Relaxed structures: V3Mn4Si

In V3Mn4Si, one Si atom in 4 was replaced by As, Sn or Pb. All runs used one cell of 32 atoms, in which the atoms and the lattice relaxed.

As substituting for Si in V3Mn4Si (R-3m), 1 in 4, spin-polarized, relaxed in r2SCAN (doubtful):
{"group": "R-3m", "cell": {"a": 8.028, "c": 19.894}, "sites": [["As", "3b", 0, 0, 0.5], ["Mn", "6c", 0, 0, 0.1235], ["Mn", "6c", 0, 0, 0.3736], ["Mn", "18h", 0.0003, 0.5001, 0.6258], ["Mn", "18h", 0.002, 0.501, 0.8766], ["Si", "9d", 0, 0.5, 0.5], ["V", "3a", 0, 0, 0], ["V", "6c", 0, 0, 0.2461], ["V", "9e", 0, 0.5, 0], ["V", "18h", 0.0024, 0.5012, 0.7534]]}

As substituting for Si in V3Mn4Si (R-3m), 1 in 4, spin-polarized, relaxed in PBEsol:
{"group": "R-3m", "cell": {"a": 7.971, "c": 19.637}, "sites": [["As", "3a", 0, 0, 0], ["Mn", "6c", 0, 0, 0.1264], ["Mn", "6c", 0, 0, 0.3769], ["Mn", "18h", 0.0003, 0.5001, 0.1259], ["Mn", "18h", 0.0017, 0.5008, 0.377], ["Si", "9e", 0, 0.5, 0], ["V", "3b", 0, 0, 0.5], ["V", "6c", 0, 0, 0.2532], ["V", "9d", 0, 0.5, 0.5], ["V", "18h", 0.0024, 0.5012, 0.2527]]}

Sn substituting for Si in V3Mn4Si (R-3m), 1 in 4, spin-polarized, relaxed in r2SCAN (doubtful):
{"group": "R-3m", "cell": {"a": 8.112, "c": 20.038}, "sites": [["Mn", "6c", 0, 0, 0.1295], ["Mn", "6c", 0, 0, 0.3769], ["Mn", "18h", 0.0017, 0.5008, 0.126], ["Mn", "18h", 0.0104, 0.5052, 0.3777], ["Si", "9e", 0, 0.5, 0], ["Sn", "3a", 0, 0, 0], ["V", "3b", 0, 0, 0.5], ["V", "6c", 0, 0, 0.2538], ["V", "9d", 0, 0.5, 0.5], ["V", "18h", 0.005, 0.5025, 0.2531]]}

Sn substituting for Si in V3Mn4Si (R-3m), 1 in 4, spin-polarized, relaxed in PBEsol:
{"group": "R-3m", "cell": {"a": 8.03, "c": 19.746}, "sites": [["Mn", "6c", 0, 0, 0.13], ["Mn", "6c", 0, 0, 0.3776], ["Mn", "18h", 0.0023, 0.5012, 0.1264], ["Mn", "18h", 0.0101, 0.505, 0.3785], ["Si", "9e", 0, 0.5, 0], ["Sn", "3a", 0, 0, 0], ["V", "3b", 0, 0, 0.5], ["V", "6c", 0, 0, 0.2531], ["V", "9d", 0, 0.5, 0.5], ["V", "18h", 0.005, 0.5025, 0.2524]]}

Pb substituting for Si in V3Mn4Si (R-3m), 1 in 4, spin-polarized, relaxed in PBEsol:
{"group": "R-3m", "cell": {"a": 8.049, "c": 19.785}, "sites": [["Mn", "6c", 0, 0, 0.1312], ["Mn", "6c", 0, 0, 0.3778], ["Mn", "18h", 0.003, 0.5015, 0.1265], ["Mn", "18h", 0.013, 0.5065, 0.379], ["Pb", "3a", 0, 0, 0], ["Si", "9e", 0, 0.5, 0], ["V", "3b", 0, 0, 0.5], ["V", "6c", 0, 0, 0.253], ["V", "9d", 0, 0.5, 0.5], ["V", "18h", 0.0065, 0.5032, 0.252]]}
